Relaxed surfaces of Ru8GeSi7 (Pm-3m)

Miller indices refer to the conventional cell with roughly a = 5.9 Å. A slab's termination, or an adsorbate's site, needn't be the most stable one. Unless it was free, the lattice is the bulk crystal's, which may come from another functional.

A (110) slab (3 Ge, 24 Ru and 21 Si atoms), relaxed in r2SCAN with the first 16 atoms held:
48
Lattice="5.852 0 0 0 8.276 0 0 0 24.7826" pbc="T T F"
Ru 1.475 4.138 11.348
Ru 4.377 4.138 11.348
Ru 1.475 0 11.383
Ru 4.377 0 11.383
Si 0 2.069 11.366
Si 2.926 2.069 11.366
Si 0 6.207 11.366
Si 2.926 6.207 11.366
Si 0 0 13.435
Si 2.926 0 13.435
Ru 1.475 2.051 13.435
Ru 4.377 2.051 13.435
Ge 0 4.138 13.435
Si 2.926 4.138 13.435
Ru 1.475 6.225 13.435
Ru 4.377 6.225 13.435
Si 0 2.081 7.184
Si 2.926 2.07 7.195
Si 0 6.195 7.184
Si 2.926 6.206 7.195
Ru 1.48 0 7.306
Ru 4.372 0 7.306
Ru 1.462 4.138 7.329
Ru 4.39 4.138 7.329
Si 2.926 0 9.245
Ge 0 0 9.264
Si 0 4.138 9.254
Si 2.926 4.138 9.258
Ru 1.474 2.082 9.353
Ru 4.378 2.082 9.353
Ru 1.474 6.194 9.353
Ru 4.378 6.194 9.353
Ru 1.469 0 15.433
Ru 4.383 0 15.433
Si 2.926 2.065 15.547
Ru 1.477 4.138 15.458
Ru 4.376 4.138 15.458
Si 2.926 6.211 15.547
Si 0 2.039 15.559
Si 0 6.237 15.559
Si 2.926 0 17.532
Ru 1.461 2.081 17.472
Ru 4.391 2.081 17.472
Si 0 4.138 17.545
Ru 1.461 6.195 17.472
Ru 4.391 6.195 17.472
Si 2.926 4.138 17.588
Ge 0 0 17.995

A (320) slab (7 Ge, 56 Ru and 49 Si atoms), relaxed in r2SCAN with the first 44 atoms held:
112
Lattice="5.852 0 0 0 21.0998 0 0 0 27.4045" pbc="T T F"
Ru 1.475 9.315 11.67
Ru 4.377 9.315 11.67
Ru 1.475 19.886 11.656
Ru 4.377 19.886 11.656
Si 0 0.812 12.079
Si 2.926 0.812 12.079
Ge 0 11.361 12.079
Si 2.926 11.361 12.079
Ru 1.475 2.837 12.502
Ru 4.377 2.837 12.502
Ru 1.475 13.407 12.488
Ru 4.377 13.407 12.488
Si 0 4.869 12.891
Si 2.926 4.869 12.891
Si 0 15.419 12.891
Si 2.926 15.419 12.891
Ru 1.475 6.901 13.279
Ru 4.377 6.901 13.279
Ru 1.475 17.431 13.293
Ru 4.377 17.431 13.293
Si 0 8.927 13.702
Si 2.926 8.927 13.702
Ge 0 19.477 13.702
Si 2.926 19.477 13.702
Ru 1.475 0.423 14.111
Ru 4.377 0.423 14.111
Ru 1.475 10.952 14.125
Ru 4.377 10.952 14.125
Si 0 2.435 14.514
Si 2.926 2.435 14.514
Si 0 12.984 14.514
Si 2.926 12.984 14.514
Ru 1.475 4.446 14.916
Ru 4.377 4.446 14.916
Ru 1.475 15.017 14.902
Ru 4.377 15.017 14.902
Ge 0 6.492 15.325
Si 2.926 6.492 15.325
Si 0 17.042 15.325
Si 2.926 17.042 15.325
Ru 1.475 8.538 15.735
Ru 4.377 8.538 15.735
Ru 1.475 19.067 15.748
Ru 4.377 19.067 15.748
Si 2.926 19.026 7.464
Ru 1.451 20.919 7.73
Ru 4.402 20.919 7.73
Si 2.926 1.693 7.989
Si 0 1.775 8.024
Ru 1.494 3.701 8.523
Ru 4.358 3.701 8.523
Si 0 5.724 8.802
Si 2.926 5.745 8.809
Ru 1.456 7.706 9.318
Ru 4.396 7.706 9.318
Ru 1.46 18.393 9.282
Ru 4.393 18.393 9.282
Si 0 20.286 9.539
Si 0 9.76 9.581
Si 2.926 9.755 9.596
Si 2.926 20.331 9.625
Ru 1.474 1.235 10.132
Ru 4.378 1.235 10.132
Ru 1.482 11.749 10.123
Ru 4.37 11.749 10.123
Ge 0 3.275 10.445
Si 2.926 3.257 10.432
Si 0 13.798 10.422
Si 2.926 13.785 10.426
Ru 1.474 5.298 10.924
Ru 4.378 5.298 10.924
Ru 1.464 15.775 10.935
Ru 4.388 15.775 10.935
Si 2.926 17.784 11.062
Si 0 7.321 11.221
Si 2.926 7.325 11.221
Si 0 17.755 11.153
Si 0 10.559 16.116
Si 0 0.004 16.2
Si 2.926 21.082 16.18
Si 2.926 10.628 16.271
Ru 1.471 2.025 16.466
Ru 4.381 2.025 16.466
Ru 1.456 12.628 16.527
Ru 4.396 12.628 16.527
Si 2.926 14.671 16.927
Si 0 3.979 16.975
Si 2.926 4.022 16.967
Ge 0 14.654 17.241
Ru 1.471 6.048 17.286
Ru 4.381 6.048 17.286
Ru 1.466 16.694 17.268
Ru 4.386 16.694 17.268
Si 2.926 7.995 17.757
Si 0 8.13 17.814
Si 0 18.674 17.766
Si 2.926 18.67 17.804
Ru 1.46 20.7 18.088
Ru 4.392 20.7 18.088
Ru 1.452 10.086 18.157
Ru 4.4 10.086 18.157
Si 0 11.948 18.319
Si 2.926 1.59 18.53
Ru 1.464 3.623 18.865
Ru 4.388 3.623 18.865
Ge 0 1.504 19.012
Si 0 5.562 19.348
Si 2.926 5.551 19.407
Ru 1.461 7.546 19.656
Ru 4.391 7.546 19.656
Si 2.926 9.42 19.934
Ge 0 9.522 20.437

A (100) slab (2 Ge, 16 Ru and 14 Si atoms), relaxed in r2SCAN with the first 12 atoms held:
32
Lattice="5.852 0 0 0 5.852 0 0 0 26.124" pbc="T T F"
Ru 1.475 1.475 11.611
Ru 4.377 1.475 11.611
Ru 1.475 4.377 11.611
Ru 4.377 4.377 11.611
Si 0 0 13.062
Si 2.926 0 13.062
Si 0 2.926 13.062
Si 2.926 2.926 13.062
Ru 1.475 1.475 14.513
Ru 4.377 1.475 14.513
Ru 1.475 4.377 14.513
Ru 4.377 4.377 14.513
Si 2.926 0 7.547
Si 0 2.926 7.547
Ru 1.483 1.483 8.724
Ru 4.369 1.483 8.724
Ru 1.483 4.369 8.724
Ru 4.369 4.369 8.724
Ge 0 0 9.969
Si 2.926 2.926 9.977
Si 2.926 0 10.17
Si 0 2.926 10.17
Ge 0 0 15.949
Si 2.926 2.926 15.959
Si 2.926 0 16.183
Si 0 2.926 16.183
Ru 1.471 1.471 17.41
Ru 4.381 1.471 17.41
Ru 1.471 4.381 17.41
Ru 4.381 4.381 17.41
Si 0 0 18.603
Si 2.926 2.926 18.595

A (211) slab (5 Ge, 40 Ru and 35 Si atoms), relaxed in r2SCAN with the first 24 atoms held:
80
Lattice="8.276 0 0 0 10.136 0 0 0 26.3857" pbc="T T F"
Ru 4.138 0.823 12.008
Ru 0 0.852 11.988
Si 0 3.379 12.008
Ge 4.138 3.379 12.008
Ru 0 5.905 12.029
Ru 4.138 5.934 12.008
Si 0 8.447 12.008
Si 4.138 8.447 12.008
Si 2.069 1.689 13.203
Si 6.207 1.689 13.203
Ru 2.051 4.231 13.213
Ru 6.225 4.231 13.213
Si 2.069 6.757 13.203
Si 6.207 6.757 13.203
Ru 2.087 9.284 13.193
Ru 6.189 9.284 13.193
Ge 0 0 14.398
Si 4.138 0 14.398
Ru 4.138 2.527 14.418
Ru 0 2.556 14.398
Si 0 5.068 14.398
Si 4.138 5.068 14.398
Ru 0 7.58 14.398
Ru 4.138 7.609 14.377
Si 0 0.03 7.369
Ru 0 2.589 7.442
Si 0 5.075 7.366
Ru 0 7.701 7.408
Si 2.077 3.332 8.419
Si 6.199 3.332 8.419
Si 2.075 8.421 8.421
Si 6.201 8.421 8.421
Ru 2.063 5.852 8.54
Ru 6.213 5.852 8.54
Ru 2.035 0.794 8.551
Ru 6.241 0.794 8.551
Si 4.138 1.683 9.435
Si 4.138 6.758 9.49
Si 0 1.658 9.63
Ru 4.138 4.153 9.605
Ge 0 6.729 9.629
Ru 4.138 9.233 9.628
Ru 0 4.183 9.736
Ru 0 9.273 9.741
Ru 2.058 2.516 10.846
Ru 6.218 2.516 10.846
Si 2.08 5.046 10.798
Si 6.196 5.046 10.798
Si 2.085 10.116 10.805
Si 6.191 10.116 10.805
Ru 2.097 7.597 10.861
Ru 6.179 7.597 10.861
Ru 2.103 0.856 15.55
Ru 6.173 0.856 15.55
Ru 2.034 5.897 15.531
Ru 6.242 5.897 15.531
Si 2.088 3.386 15.609
Si 6.188 3.386 15.609
Si 2.132 8.42 15.634
Si 6.144 8.42 15.634
Ru 0 4.198 16.676
Si 0 6.746 16.742
Ru 0 9.309 16.669
Si 0 1.711 16.803
Ru 4.138 4.297 16.775
Ru 4.138 9.368 16.782
Si 4.138 1.711 16.891
Si 2.026 0.008 17.921
Si 6.25 0.008 17.921
Ru 2.049 2.553 17.859
Ru 6.227 2.553 17.859
Si 2.032 5.071 17.895
Si 6.244 5.071 17.895
Ru 1.963 7.632 17.891
Ru 6.313 7.632 17.891
Ge 4.138 6.61 17.972
Ru 0 0.74 18.987
Ru 0 5.826 18.963
Si 0 8.4 19.073
Ge 0 3.301 19.267

A (210) slab (4 Ge, 32 Ru and 28 Si atoms), relaxed in r2SCAN with the first 24 atoms held:
64
Lattice="5.852 0 0 0 13.0855 0 0 0 24.8884" pbc="T T F"
Ru 1.475 1.957 10.498
Ru 4.377 1.957 10.498
Si 0 3.926 11.136
Si 2.926 3.926 11.136
Ge 0 10.468 11.136
Si 2.926 10.468 11.136
Ru 1.475 5.894 11.773
Ru 4.377 5.894 11.773
Ru 1.475 12.448 11.795
Ru 4.377 12.448 11.795
Si 0 1.309 12.444
Si 2.926 1.309 12.444
Si 0 7.851 12.444
Si 2.926 7.851 12.444
Ru 1.475 3.255 13.093
Ru 4.377 3.255 13.093
Ru 1.475 9.809 13.115
Ru 4.377 9.809 13.115
Ge 0 5.234 13.753
Si 2.926 5.234 13.753
Si 0 11.777 13.753
Si 2.926 11.777 13.753
Ru 1.475 0.66 14.39
Ru 4.377 0.66 14.39
Si 0 5.512 7.469
Si 0 11.994 7.466
Ru 1.5 0.683 7.994
Ru 4.352 0.683 7.994
Ru 1.485 7.28 8.037
Ru 4.367 7.28 8.037
Ge 0 2.62 8.239
Si 0 9.08 8.527
Si 2.926 2.653 8.575
Si 2.926 9.207 8.551
Ru 1.445 4.521 9.191
Ru 4.407 4.521 9.191
Ru 1.458 11.049 9.167
Ru 4.394 11.049 9.167
Si 0 0.079 9.805
Si 2.926 6.47 9.763
Si 0 6.587 9.832
Si 2.926 13.029 9.759
Ru 1.478 8.497 10.564
Ru 4.374 8.497 10.564
Ru 1.474 7.205 14.323
Ru 4.378 7.205 14.323
Si 2.926 2.567 15.079
Si 2.926 9.132 15.059
Si 0 9.225 15.127
Si 0 2.634 15.153
Ru 1.493 4.646 15.716
Ru 4.359 4.646 15.716
Ru 1.486 11.18 15.698
Ru 4.366 11.18 15.698
Si 2.926 0.101 16.347
Si 2.926 6.613 16.339
Si 0 6.492 16.361
Ge 0 12.922 16.732
Ru 1.443 8.417 16.849
Ru 4.409 8.417 16.849
Ru 1.437 1.915 16.898
Ru 4.415 1.915 16.898
Si 2.926 3.678 17.433
Si 2.926 10.204 17.407
